Relaxed surfaces of TcC2Re3 (P-6m2)

Miller indices refer to the conventional cell with roughly a = 2.8 Å, c = 9.9 Å. A slab's termination, or an adsorbate's site, needn't be the most stable one. Unless it was free, the lattice is the bulk crystal's, which may come from another functional.

A (0001) slab with Tc beyond the crystal's formula (C2Re3Tc2), relaxed in r2SCAN:
7
Lattice="2.8389 0 0 -1.4194 2.4586 0 0 0 24.3952" pbc="T T F"
Tc 0 0 7.323
C 0 1.639 8.609
Re 0 0 10.041
Re 0 1.639 12.198
Re 0 0 14.354
C 0 1.639 15.786
Tc 0 0 17.072

A (0001) slab with Re beyond the crystal's formula (C2Re4Tc), relaxed in r2SCAN:
7
Lattice="2.8389 0 0 -1.4194 2.4586 0 0 0 24.3952" pbc="T T F"
Re 0 1.639 7.37
Re 0 0 9.411
C 0 1.639 10.823
Tc 0 0 12.198
C 0 1.639 13.573
Re 0 0 14.984
Re 0 1.639 17.025

A (0001) slab with Re3 beyond the crystal's formula (C2Re6Tc), relaxed in r2SCAN:
9
Lattice="2.8389 0 0 -1.4194 2.4586 0 0 0 28.7076" pbc="T T F"
Re 0 0 7.308
Re 0 1.639 9.366
Re 0 0 11.57
C 0 1.639 12.926
Tc 0 0 14.354
C 0 1.639 15.782
Re 0 0 17.137
Re 0 1.639 19.342
Re 0 0 21.4
